MgSnP2O8 (C2/m)

This crystal was built from CaSnP2O8 (C2/m; itself a constructed crystal) by replacing Ca by Mg.

How was it computed?
We optimised the atoms and lattice with plane-wave r2SCAN in VASP, keeping the symmetry. We then ran the hybrid HSE06 (VASP) on the result. For comparison we relaxed it with PBEsol (VASP).

Computing times, on virtual CPUs of a shared Intel Xeon server
Method | k-points | One run
r2SCAN (VASP) | 6×6×4 | 5.6 min on 1 CPU
PBEsol (VASP) | 6×6×4 | 2.6 min on 1 CPU
MS-B86bl (VASP) | 6×6×4 | 6 min on 1 CPU
mBJ (VASP) | 6×6×4 | 7.6 min on 1 CPU
B3PW91 (VASP) | 3×3×2 | 2.1 min on 8 CPUs
HSE06 (VASP) | 3×3×2 | 1.8 min on 8 CPUs
HSE06+BSE (VASP) | 6×6×4 | 25 min on 16 CPUs
One run is the wall time to compute the 12-atom cell from scratch, at fixed geometry with those k-points, plus any analysis of its bands, orbitals and charges, which differs between methods. The time of a method with +BSE in its name includes its semilocal bands and screening, but not the run whose gap it borrows.

The formation energy's elemental references include orthorhombic P.

Where are the atoms?
data_MgSnP2O8
_symmetry_space_group_name_H-M 'C2/m'
_symmetry_Int_Tables_number 12
_cell_length_a 7.908
_cell_length_b 5.261
_cell_length_c 6.539
_cell_angle_alpha 90
_cell_angle_beta 91.23
_cell_angle_gamma 90
loop_
_atom_site_label
_atom_site_fract_x
_atom_site_fract_y
_atom_site_fract_z
O1 0.2505 0 0.4533
O2 0.2429 0 0.0639
O3 0.4654 0.2414 0.2603
P1 0.349 0 0.2534
Mg1 0 0 0
Sn1 0 0 0.5

Mg has 6 O at 1.96 to 2.20 Å; Sn has 6 O at 2.01 to 2.09 Å; P has 4 O at 1.48 to 1.57 Å.

What does the calculation predict?
Band gap (eV): r2SCAN gives 3.76, HSE06 gives 4.93, PBEsol gives 2.91
Formation energy (eV/atom): r2SCAN gives −2.478, PBEsol gives −2.323
Volume per atom (Å³): r2SCAN gives 11.33, PBEsol gives 11.45
Harmonic-mean electron mass (m_e): r2SCAN gives 0.569, PBEsol gives 0.548

In r2SCAN the gap is indirect; the valence edge is mainly O p; the conduction edge is mainly Sn s, O s and O p. mBJ in the program VASP disagrees on the harmonic-mean electron mass, giving 0.729 m_e. Excitons were added by the Bethe-Salpeter equation (HSE06+BSE, in VASP), on PBEsol bands moved rigidly to the gap of HSE06. In tests, such excitons' binding energies lay up to 35% above those of published calculations. The ions are held still. In a polar crystal their screening weakens the real binding, at times severalfold if it is well under 1 eV. The equation's k-mesh and limited bands can put its refractive index 5% off, or 10% near the absorption edge. HSE06's gap is often 1 to 3 eV too narrow in a wide-gap crystal, and about 1 eV in a thin film, which puts the excitons too low by as much, and an index up to 15% too high. In HSE06+BSE, the lowest direct exciton's binding energy is 0.71 eV and the mean refractive index at 589 nm is 1.79. The binding energy counts from the smallest direct gap, and that exciton is dark or weak.

What is known of its stability?
At 0 K, the machine-learned potential MACE-MPA-0 finds no imaginary vibration in a supercell of 48 atoms.